Relaxed structures from a DFT study of interstitial H near the interface of amorphous HfO2 on amorphous InGaZn4O7

They can include metastable forms and reference structures, such as a clean host or a free molecule. Learned potentials proposed many of the starting structures, and made any amorphous part.

A periodic cell (Ga11HHf40In11O157Zn44, charge -1), relaxed in r2SCAN:
264
Lattice="11 0 0 0 11 0 0 0 26.5684" pbc="T T T"
O 4.389 8.599 0.106
O 10.939 7.099 0.539
O 2.949 6.45 0.649
In 1.461 2.509 0.852
O 6.756 8.959 0.921
O 9.704 9.478 0.861
Zn 7.33 7.101 1.116
Zn 0.121 10.788 1.053
O 6.165 5.54 1.293
O 1.884 9.973 1.279
Zn 2.871 8.358 1.45
Zn 5.886 1.787 1.453
O 1.27 4.471 1.466
O 5.167 10.97 1.503
In 7.982 10.492 1.605
O 10.841 1.562 2.006
Zn 4.421 5.987 1.977
Zn 3.312 0.045 2.115
Zn 10.154 7.907 2.178
O 7.782 1.44 2.285
O 2.612 1.835 2.467
Zn 5.525 9.127 2.535
O 5.37 3.249 2.566
O 8.89 4.123 2.639
Zn 6.914 4.355 2.678
Ga 9.281 2.358 2.762
O 8.406 7.252 2.766
O 4.216 7.783 2.85
Zn 1.444 5.168 3.218
O 3.431 5.399 3.588
O 0.094 6.516 3.617
O 7.03 9.956 3.579
Zn 0.964 1.828 3.715
In 3.712 3.202 3.747
O 10.255 9.176 3.877
O 3.973 10.548 3.964
In 9.033 5.705 4.103
Zn 5.761 0.237 4.38
O 1.686 3.519 4.416
O 9.94 1.87 4.493
O 2.174 8.351 4.519
Zn 8.205 8.708 4.476
O 7.081 4.876 4.592
Ga 3.582 7.011 4.611
Ga 0.391 7.955 4.748
Zn 10.135 10.935 4.709
O 5.007 2.042 5.022
O 1.257 0.287 5.078
Ga 2.727 10.018 5.147
Zn 6.357 3.349 5.432
O 8.277 7.191 5.649
O 5.051 7.377 5.662
O 10.054 4.958 5.84
Zn 1.05 4.68 5.906
Zn 9.562 3.063 6.085
Zn 6.523 6.137 6.068
O 8.883 10.345 6.076
O 2.398 6.094 6.207
O 5.981 10.836 6.378
Ga 1.174 1.339 6.635
O 0.102 7.934 6.562
O 7.766 2.39 6.694
Zn 5.346 8.967 6.711
Zn 4.673 1.323 6.783
O 5.352 4.485 6.85
Ga 7.682 0.47 6.9
O 0.45 2.987 6.916
O 3.258 9.462 6.868
In 9.475 6.563 7.305
O 2.844 1.109 7.396
Zn 3.705 5.274 7.446
Zn 10.197 9.556 7.36
Zn 1.99 7.677 7.517
O 0.081 0.297 7.707
O 7.649 5.51 7.917
In 6.659 3.607 8.326
O 6.334 8.329 8.315
O 5.212 2.027 8.546
Ga 2.649 10.446 8.46
O 7.691 0.247 8.724
Zn 0.611 3.871 8.705
O 10.68 5.568 8.744
O 3.46 6.903 8.791
O 9.402 8.384 8.75
O 2.58 4.13 8.856
O 1.448 9.082 8.863
Zn 3.285 2.343 9.19
Ga 0.222 0.923 9.445
Zn 4.618 8.35 9.397
Zn 5.767 0.467 9.541
In 6.704 6.431 9.529
O 4.182 10.244 9.593
O 2.029 0.781 9.833
O 10.65 2.594 9.832
In 7.7 9.314 9.787
O 5.288 4.919 10.036
In 10.911 8.926 10.307
Zn 8.284 1.36 10.388
O 7.382 3.127 10.386
In 3.212 5.533 10.388
O 10.081 10.884 10.401
Ga 10.226 5.898 10.465
O 6.041 7.98 10.818
O 8.373 6.127 10.876
O 6.908 0.003 11.089
O 4.002 2.099 11.107
Zn 5.554 3.231 11.137
O 0.479 7.095 11.127
O 8.904 8.854 11.527
In 3.305 10.995 11.526
Zn 8.319 4.3 11.688
Zn 10.717 2.641 11.789
O 10.319 4.554 11.762
O 1.565 9.834 11.97
O 2.174 4.673 12.053
O 3.685 6.913 12.101
H 5.375 5.259 12.2
Zn 2.042 7.987 12.153
Zn 9.35 10.627 12.237
O 9.037 1.612 12.317
Zn 2.665 2.775 12.331
Zn 8.245 7.346 12.545
Ga 5.183 7.954 12.494
O 4.696 9.727 12.572
O 5.173 4.525 12.802
Zn 6.35 10.798 12.912
O 1.014 1.88 12.996
Zn 0.454 5.548 13.043
O 6.488 7.058 13.47
O 3.675 0.862 13.573
O 8.086 4.135 13.636
Zn 3.336 5.283 13.556
Zn 1.015 10.925 13.692
O 6.433 1.701 13.76
O 1.373 7.183 13.786
Ga 8.211 2.297 13.856
O 9.556 6.676 13.878
O 10.18 10.028 13.885
O 3.078 3.269 14.288
Zn 6.366 4.932 14.321
Zn 10.716 8.182 14.307
O 7.094 9.662 14.326
Zn 4.024 10.186 14.554
O 10.957 4.302 14.678
Hf 4.751 2.092 14.799
O 4.462 8.268 14.839
O 2.103 9.789 14.947
Hf 1.234 2.784 14.972
O 9.225 1.543 15.186
Hf 9.295 5.293 15.366
O 3.069 5.816 15.409
Hf 8.716 10.381 15.372
Hf 2.515 7.771 15.459
Hf 6.489 7.893 15.512
O 0.948 0.992 15.658
O 7.305 5.985 15.703
O 5.283 3.875 15.8
O 8.456 8.398 16.099
O 4.715 0.719 16.191
O 0.591 7.965 16.164
O 8.226 3.812 16.283
O 7.512 0.483 16.59
O 10.224 10.061 16.625
O 1.978 3.369 16.79
Hf 1.275 10.346 16.891
O 5.281 6.493 17.04
Hf 3.45 4.771 17.105
O 9.811 6.068 17.15
O 5.877 9.072 17.069
Hf 8.744 2.087 17.235
O 2.847 8.8 17.253
Hf 6.646 4.736 17.422
Hf 10.051 8.084 17.457
Hf 5.867 0.051 17.756
O 1.966 0.729 18.108
O 10.297 3.554 18.054
Hf 4.449 7.937 18.207
O 10.159 1.065 18.313
O 2.952 6.244 18.346
O 7.262 2.865 18.355
O 4.894 4.16 18.405
Hf 0.937 2.346 18.515
O 0.285 9.425 18.661
O 7.687 5.831 18.772
O 8.716 8.684 18.921
O 4.73 9.861 19.027
O 7.5 0.283 19.059
O 5.099 1.471 19.243
Hf 9.592 5.133 19.2
O 2.309 3.805 19.263
O 0.294 6.857 19.35
Hf 9.379 10.613 19.59
O 5.622 7.404 19.835
Hf 4.179 3.209 20.081
Hf 1.828 5.662 20.135
Hf 7.654 7.691 20.31
Hf 7.22 1.991 20.361
O 8.674 3.647 20.375
Hf 1.062 8.763 20.374
O 0.645 1.99 20.508
O 2.748 7.571 20.644
O 2.391 10.309 20.59
Hf 4.35 10.963 20.606
O 10.96 4.671 20.735
O 9.005 1.13 20.862
O 8.988 6.413 20.945
O 5.891 3.435 21.091
O 10.887 10.341 21.073
O 3.339 1.675 21.207
O 3.582 4.992 21.198
O 8.362 9.514 21.297
O 6.164 0.517 21.457
Hf 10.041 2.751 21.564
Hf 4.687 7.37 21.681
Hf 1.579 0.714 21.87
O 4.707 9.437 21.925
O 10.967 7.983 22.058
O 6.707 7.983 22.16
O 1.405 5.922 22.32
Hf 10.202 5.909 22.506
O 7.829 2.531 22.641
O 5.751 5.879 22.632
Hf 6.606 10.032 22.735
O 10.832 1.156 22.944
O 1.722 3.221 22.938
Hf 9.898 9.86 22.867
Hf 6.533 4.063 22.978
O 1.628 9.721 23.046
Hf 2.943 4.647 23.145
O 10.296 3.948 23.197
O 8.272 5.48 23.445
O 3.574 7.273 23.374
Hf 1.549 7.706 23.462
O 4.62 3.465 23.623
O 8.294 10.888 23.561
O 2.345 0.975 23.817
O 8.847 8.248 23.77
Hf 7.104 7.071 24.103
O 5.734 0.582 24.227
Hf 0.538 2.447 24.499
O 10.951 6.715 24.462
O 6.087 8.887 24.507
Hf 7.744 1.492 24.669
O 2.448 5.648 24.849
O 10.765 9.678 24.762
Hf 4.061 1.869 24.858
Zn 9.139 4.127 24.902
O 7.183 3.568 24.966
O 9.537 2.091 25.095
Hf 1.844 10.407 25.075
O 5.594 6.09 25.236
O 2.126 8.37 25.293
Hf 3.902 7.127 25.483
O 2.404 2.908 25.587
O 10.984 4.097 25.726
Hf 9.842 8.095 25.654
O 3.681 0.019 25.761
O 8.175 7.001 25.909
O 0.797 0.893 26.045
Hf 5.57 10.168 26.076
O 7.313 0.353 26.304
Zn 5.912 4.382 26.274
O 5.128 2.577 26.367
Hf 1.089 5.634 26.406

A periodic cell (Ga11HHf40In11O157Zn44, charge -1), relaxed in r2SCAN:
264
Lattice="11 0 0 0 11 0 0 0 26.5684" pbc="T T T"
O 4.385 8.607 0.079
O 10.932 7.112 0.538
O 2.951 6.452 0.629
In 1.476 2.522 0.858
O 6.75 8.967 0.906
O 9.7 9.492 0.863
Zn 7.329 7.112 1.117
Zn 0.115 10.803 1.058
O 6.164 5.553 1.305
O 1.883 9.987 1.258
Zn 5.878 1.799 1.45
Zn 2.873 8.369 1.425
O 1.267 4.486 1.463
O 5.166 10.978 1.501
In 7.971 10.505 1.59
O 10.847 1.578 2.009
Zn 4.411 5.995 1.971
Zn 3.309 0.054 2.111
Zn 10.153 7.914 2.183
O 7.782 1.451 2.278
O 2.615 1.846 2.478
Zn 5.526 9.134 2.523
O 5.359 3.259 2.566
O 8.879 4.131 2.657
Zn 6.901 4.363 2.703
Ga 9.28 2.367 2.765
O 8.405 7.258 2.77
O 4.209 7.797 2.837
Zn 1.443 5.17 3.223
O 3.43 5.413 3.594
O 0.095 6.515 3.63
O 7.032 9.96 3.566
Zn 0.966 1.841 3.725
In 3.721 3.211 3.77
O 10.273 9.173 3.875
O 3.967 10.559 3.959
In 9.025 5.712 4.117
Zn 5.757 0.247 4.358
O 1.69 3.53 4.431
O 9.947 1.873 4.494
O 2.182 8.355 4.538
Zn 8.207 8.718 4.479
O 7.074 4.874 4.62
Ga 3.593 7.026 4.606
Zn 10.154 10.935 4.696
Ga 0.399 7.952 4.76
O 5.018 2.049 5.036
O 1.264 0.29 5.092
Ga 2.739 10.024 5.159
Zn 6.37 3.35 5.494
O 8.276 7.199 5.658
O 5.058 7.378 5.663
Zn 1.042 4.691 5.92
O 10.048 4.957 5.852
Zn 9.558 3.062 6.093
Zn 6.519 6.134 6.098
O 8.891 10.339 6.05
O 2.385 6.106 6.238
O 5.986 10.819 6.345
O 0.107 7.937 6.573
Ga 1.181 1.336 6.652
O 7.776 2.384 6.712
Zn 5.365 8.958 6.727
Ga 7.673 0.467 6.848
Zn 4.694 1.301 6.793
O 0.455 2.986 6.933
O 5.322 4.487 6.881
O 3.295 9.466 6.876
In 9.464 6.569 7.317
O 2.856 1.109 7.405
Zn 10.197 9.56 7.352
Zn 3.68 5.287 7.473
Zn 2.004 7.691 7.543
O 0.063 0.311 7.72
O 7.62 5.53 7.947
O 6.348 8.337 8.339
In 6.576 3.655 8.42
O 5.249 1.991 8.543
Ga 2.726 10.462 8.47
O 7.712 0.223 8.674
Zn 0.591 3.849 8.719
O 10.662 5.539 8.736
O 3.49 6.898 8.841
O 9.426 8.404 8.755
O 2.561 4.128 8.905
O 1.483 9.129 8.862
Zn 3.356 2.376 9.223
Zn 4.638 8.368 9.435
Ga 0.297 0.884 9.462
In 6.722 6.458 9.591
O 4.247 10.28 9.618
Zn 5.842 0.587 9.732
O 10.473 2.506 9.788
In 7.71 9.333 9.791
O 2.073 0.817 9.858
Zn 8.586 1.497 9.862
O 5.364 4.864 10.066
In 10.949 8.948 10.324
O 7.437 3.035 10.444
In 3.287 5.505 10.443
Ga 10.269 5.922 10.462
O 10.104 10.93 10.452
O 8.418 6.118 10.884
O 6.053 8.015 10.86
O 4.081 2.104 11.084
O 0.54 7.098 11.082
O 7.103 0.067 11.158
Zn 5.59 3.342 11.391
O 8.958 8.825 11.48
In 3.349 10.987 11.537
Zn 8.387 4.282 11.647
O 10.401 4.535 11.71
Zn 10.696 2.624 11.773
O 1.601 9.792 11.928
H 8.145 1.711 12.063
O 2.256 4.604 12.079
O 3.724 6.88 12.133
Zn 2.069 7.94 12.165
Zn 9.24 10.602 12.226
Zn 2.691 2.674 12.384
Zn 8.292 7.371 12.533
O 8.971 1.638 12.578
Ga 5.173 7.971 12.562
O 4.761 9.775 12.602
O 0.945 1.816 12.949
Zn 0.569 5.44 13.049
Zn 6.404 10.837 12.976
O 5.111 4.006 13.206
O 6.546 7.058 13.438
O 3.687 0.935 13.49
O 8.145 4.173 13.566
Zn 3.455 5.135 13.603
Zn 1.024 10.84 13.658
O 1.378 7.119 13.78
O 6.537 1.678 13.901
O 9.538 6.684 13.893
O 10.169 9.991 13.853
Zn 6.433 5.134 13.955
Ga 8.181 2.456 14.322
Zn 10.748 8.142 14.324
O 7.178 9.611 14.3
O 2.874 3.207 14.382
O 10.878 4.261 14.611
Zn 4.051 10.258 14.598
Hf 4.737 2.26 14.695
O 4.509 8.227 14.748
O 2.153 9.693 14.87
Hf 1.06 2.666 14.977
O 9.434 1.529 15.327
Hf 9.239 5.268 15.298
O 3.09 5.749 15.443
Hf 2.568 7.705 15.423
Hf 8.769 10.329 15.386
Hf 6.512 7.867 15.536
O 1.032 0.822 15.584
O 7.235 5.882 15.63
O 4.713 0.707 16.051
O 8.113 3.613 16.095
O 5.037 3.767 16.086
O 8.468 8.345 16.122
O 0.635 7.898 16.171
O 7.495 0.498 16.477
O 10.268 9.966 16.641
O 1.771 3.315 16.793
Hf 1.318 10.27 16.871
O 5.375 6.614 17.019
O 5.878 9.139 17.014
Hf 3.335 4.634 17.131
O 9.743 5.982 17.095
O 2.897 8.8 17.187
Hf 8.708 2.011 17.354
Hf 6.565 4.746 17.385
Hf 10.11 7.989 17.489
Hf 5.829 0.11 17.635
O 1.961 0.695 18.088
O 10.196 3.483 18.094
Hf 4.464 7.96 18.184
O 10.215 0.989 18.307
O 2.941 6.258 18.304
O 7.277 3.022 18.384
Hf 0.91 2.297 18.501
O 4.869 4.342 18.513
O 0.356 9.34 18.679
O 7.667 5.882 18.756
O 7.593 0.486 18.904
O 8.728 8.708 18.902
O 4.741 9.92 18.97
O 5.105 1.536 19.195
O 2.314 3.822 19.175
Hf 9.556 5.127 19.18
O 0.182 6.738 19.206
Hf 9.367 10.613 19.602
O 5.602 7.44 19.827
Hf 4.184 3.265 20.082
Hf 1.804 5.688 20.058
Hf 7.646 7.68 20.259
Hf 7.226 2.069 20.37
Hf 1.107 8.857 20.428
O 0.669 2.014 20.512
O 8.649 3.692 20.458
Hf 4.379 0.017 20.559
O 2.723 7.579 20.615
O 2.413 10.366 20.606
O 10.955 4.669 20.726
O 9.006 1.173 20.849
O 8.979 6.429 20.936
O 5.876 3.473 21.114
O 10.884 10.397 21.07
O 3.364 1.707 21.21
O 3.515 4.984 21.19
O 8.35 9.551 21.268
O 6.203 0.523 21.386
Hf 10.07 2.774 21.56
Hf 4.681 7.41 21.674
Hf 1.604 0.773 21.895
O 4.718 9.476 21.884
O 10.958 8.005 22.039
O 6.714 7.998 22.132
O 1.377 5.938 22.308
Hf 10.188 5.917 22.484
O 5.72 5.912 22.618
O 7.763 2.531 22.667
Hf 6.622 10.043 22.691
O 1.675 3.186 22.911
Hf 9.909 9.892 22.873
O 10.828 1.168 22.955
Hf 6.509 4.099 22.998
O 1.602 9.733 23.032
Hf 2.881 4.635 23.122
O 10.271 3.965 23.202
O 8.248 5.501 23.438
O 3.557 7.331 23.361
Hf 1.526 7.71 23.464
O 8.291 10.908 23.547
O 4.585 3.501 23.628
O 2.36 0.978 23.83
O 8.839 8.282 23.765
Hf 7.1 7.102 24.091
O 5.718 0.618 24.208
Hf 0.503 2.458 24.521
O 10.927 6.732 24.457
O 6.083 8.918 24.475
Hf 7.723 1.515 24.648
O 2.42 5.678 24.816
O 10.759 9.702 24.767
Hf 4.059 1.889 24.858
Zn 9.117 4.155 24.905
O 7.171 3.593 24.982
O 9.517 2.107 25.103
Hf 1.842 10.418 25.083
O 5.594 6.108 25.225
O 2.106 8.382 25.295
Hf 3.894 7.135 25.458
O 2.381 2.938 25.574
O 10.96 4.122 25.727
Hf 9.833 8.113 25.652
O 3.678 0.04 25.772
O 8.166 7.023 25.901
O 0.792 0.908 26.048
Hf 5.564 10.181 26.058
O 7.294 0.366 26.291
Zn 5.906 4.404 26.286
O 5.109 2.602 26.375
Hf 1.081 5.647 26.401

A periodic cell (Ga11HHf40In11O157Zn44, charge +1), relaxed in HSE06:
264
Lattice="11 0 0 0 11 0 0 0 26.5684" pbc="T T T"
O 4.407 8.629 0.063
O 10.956 7.136 0.55
O 2.962 6.486 0.605
In 1.492 2.549 0.841
O 6.781 8.99 0.886
O 9.718 9.517 0.893
Zn 0.148 10.825 1.041
Zn 7.34 7.123 1.102
O 6.167 5.567 1.308
Zn 2.86 8.402 1.335
Zn 5.892 1.819 1.427
O 1.873 10.004 1.403
O 5.169 0 1.493
O 1.313 4.509 1.454
In 7.984 10.532 1.557
Zn 4.403 6.023 1.929
O 10.87 1.615 2.005
Zn 3.321 0.089 2.137
Zn 10.172 7.934 2.192
O 7.808 1.454 2.272
O 2.623 1.888 2.467
Zn 5.548 9.194 2.462
O 5.375 3.264 2.582
O 8.884 4.133 2.682
Zn 6.906 4.383 2.694
Ga 9.298 2.374 2.75
O 8.427 7.253 2.782
O 4.235 7.853 2.782
Zn 1.467 5.197 3.214
O 3.448 5.481 3.615
O 7.053 9.97 3.56
Zn 0.979 1.864 3.714
In 3.722 3.241 3.735
O 0.103 6.51 3.675
O 10.273 9.166 3.931
O 3.976 10.574 3.985
In 9.029 5.706 4.12
Zn 5.77 0.23 4.387
O 1.72 3.552 4.428
Zn 8.204 8.664 4.406
O 9.951 1.876 4.485
Ga 3.692 7.158 4.474
O 7.072 4.883 4.616
O 2.196 8.345 4.621
Zn 10.132 10.94 4.716
Ga 0.403 7.941 4.8
O 4.992 2.088 5.03
O 1.274 0.318 5.095
Ga 2.735 10.049 5.168
Zn 6.339 3.377 5.493
O 8.251 7.194 5.672
O 5.048 7.434 5.66
Zn 0.996 4.649 5.932
O 10.002 4.943 5.856
Zn 9.534 3.046 6.083
Zn 6.495 6.16 6.053
O 8.899 10.438 6.118
O 2.249 6.017 6.434
O 6.01 10.871 6.375
O 0.024 7.926 6.591
Ga 1.166 1.329 6.664
O 7.746 2.429 6.739
Zn 4.637 1.302 6.751
Zn 5.35 9.007 6.762
Ga 7.677 0.521 6.943
O 0.412 2.956 6.935
O 5.357 4.553 6.897
O 3.346 9.598 6.869
In 9.443 6.541 7.312
O 2.83 1.169 7.435
Zn 10.125 9.551 7.376
Zn 3.678 5.27 7.503
O 0.147 0.232 7.741
Zn 1.869 7.52 7.658
O 7.649 5.515 8.007
In 6.58 3.665 8.415
O 6.333 8.352 8.369
O 5.235 2.04 8.472
Ga 2.653 10.44 8.455
O 7.72 0.252 8.749
Zn 0.641 3.871 8.721
O 10.712 5.588 8.721
O 9.382 8.395 8.813
O 2.599 4.127 8.94
O 3.497 6.873 8.908
O 1.495 9.031 8.857
Zn 3.314 2.338 9.202
Zn 5.732 0.534 9.539
Ga 0.241 0.899 9.459
Zn 4.62 8.351 9.469
In 6.734 6.465 9.592
O 4.187 10.247 9.59
O 2.038 0.733 9.846
O 10.685 2.568 9.82
In 7.684 9.353 9.842
O 5.369 4.894 10.039
In 10.957 8.941 10.292
Zn 8.246 1.353 10.437
O 7.362 3.115 10.397
Ga 10.289 5.907 10.448
O 10.124 10.847 10.425
In 3.329 5.481 10.474
O 8.436 6.094 10.86
O 6.058 7.97 10.863
O 4.07 2.094 11.035
O 6.84 0.042 11.054
O 0.466 7.141 11.122
Zn 5.568 3.353 11.362
In 3.313 10.967 11.507
Zn 8.445 4.222 11.608
O 8.814 8.911 11.606
O 10.431 4.539 11.695
Zn 10.789 2.611 11.778
O 1.604 9.778 11.936
O 2.29 4.602 12.086
O 3.736 6.88 12.126
Zn 2.071 7.931 12.175
O 9.084 1.612 12.317
Zn 9.458 10.649 12.285
Zn 2.763 2.676 12.394
Zn 8.371 7.255 12.501
Ga 5.19 7.948 12.572
O 4.695 9.718 12.58
Zn 6.138 0.079 12.835
O 1.052 1.792 12.965
Zn 0.546 5.442 13.074
O 5.137 4.054 13.169
H 7.669 9.306 13.282
O 3.857 0.933 13.423
O 8.196 4.115 13.544
O 6.604 7.121 13.475
Zn 3.47 5.134 13.621
Zn 1.073 10.826 13.695
O 6.553 1.73 13.828
O 1.417 7.103 13.79
Ga 8.307 2.287 13.911
Zn 6.503 5.11 13.938
O 9.593 6.613 13.872
O 10.245 9.948 13.911
O 7.322 9.868 13.99
O 2.949 3.172 14.39
Zn 10.758 8.085 14.352
O 10.927 4.224 14.618
Zn 4.08 10.269 14.615
Hf 4.808 2.285 14.719
O 4.561 8.215 14.761
O 2.213 9.708 14.889
Hf 1.128 2.652 14.98
O 9.368 1.536 15.22
Hf 9.267 5.199 15.315
Hf 2.595 7.707 15.427
Hf 8.856 10.343 15.447
O 3.121 5.753 15.458
O 1.006 0.817 15.602
O 7.242 5.84 15.619
Hf 6.458 7.75 15.634
O 4.775 0.706 16.03
O 8.417 8.394 16.008
O 5.074 3.786 16.08
O 8.169 3.705 16.21
O 0.668 7.92 16.165
O 7.537 0.448 16.511
O 10.293 9.956 16.703
O 1.817 3.295 16.793
Hf 1.357 10.261 16.897
O 5.405 6.604 17.046
O 5.885 9.121 17.032
Hf 3.356 4.631 17.15
O 9.765 6.012 17.061
O 2.931 8.792 17.18
Hf 8.718 2.059 17.272
Hf 6.604 4.699 17.397
Hf 10.178 7.957 17.53
Hf 5.849 0.091 17.669
O 1.954 0.696 18.1
O 10.228 3.496 18.056
Hf 4.465 7.96 18.222
O 10.177 1.014 18.295
O 2.97 6.262 18.313
O 7.249 2.914 18.358
Hf 0.902 2.303 18.505
O 4.88 4.309 18.507
O 7.691 5.843 18.73
O 0.458 9.284 18.676
O 8.777 8.683 18.892
O 7.528 0.374 18.967
O 4.726 9.915 18.981
O 5.103 1.52 19.21
O 2.315 3.836 19.169
Hf 9.569 5.114 19.171
O 0.175 6.693 19.158
Hf 9.343 10.623 19.593
O 5.636 7.444 19.838
Hf 4.187 3.27 20.091
Hf 1.809 5.692 20.062
Hf 7.214 2.037 20.348
Hf 7.673 7.696 20.271
O 8.653 3.664 20.401
O 0.636 2.039 20.509
Hf 1.146 8.9 20.469
Hf 4.389 0.03 20.574
O 2.739 7.586 20.606
O 2.427 10.404 20.634
O 10.943 4.685 20.742
O 8.987 1.158 20.845
O 8.982 6.417 20.924
O 5.891 3.461 21.106
O 10.873 10.406 21.053
O 3.364 1.726 21.196
O 3.512 4.974 21.192
O 8.357 9.538 21.262
O 6.191 0.542 21.426
Hf 10.02 2.772 21.574
Hf 4.705 7.417 21.682
Hf 1.597 0.828 21.88
O 4.745 9.474 21.88
O 10.968 7.992 22.038
O 6.733 7.993 22.142
O 1.39 5.942 22.306
Hf 10.2 5.915 22.464
O 5.726 5.915 22.635
O 7.82 2.559 22.657
Hf 6.637 10.04 22.692
O 1.68 3.18 22.908
Hf 9.929 9.895 22.871
O 10.834 1.176 22.963
Hf 6.518 4.103 22.977
O 1.558 9.731 23.003
Hf 2.883 4.629 23.122
O 10.282 3.972 23.207
O 8.261 5.514 23.428
O 3.563 7.358 23.351
Hf 1.528 7.702 23.47
O 8.304 10.913 23.538
O 4.59 3.507 23.619
O 2.402 0.977 23.791
O 8.855 8.299 23.779
Hf 7.126 7.108 24.096
O 5.73 0.632 24.229
Hf 0.496 2.487 24.519
O 10.946 6.745 24.475
O 6.094 8.929 24.47
Hf 7.743 1.524 24.632
O 2.431 5.711 24.802
O 10.77 9.717 24.776
Hf 4.067 1.9 24.857
Zn 9.117 4.171 24.898
O 7.167 3.595 24.957
Hf 1.843 10.446 25.018
O 9.522 2.13 25.117
O 5.611 6.138 25.235
O 2.131 8.424 25.281
Hf 3.915 7.165 25.429
O 2.38 2.952 25.555
O 10.969 4.14 25.738
Hf 9.852 8.127 25.656
O 3.671 0.051 25.765
O 8.197 7.023 25.904
O 0.821 0.922 26.04
Hf 5.571 10.208 26.038
O 7.296 0.398 26.289
Zn 5.908 4.423 26.26
O 5.097 2.633 26.379
Hf 1.09 5.667 26.386
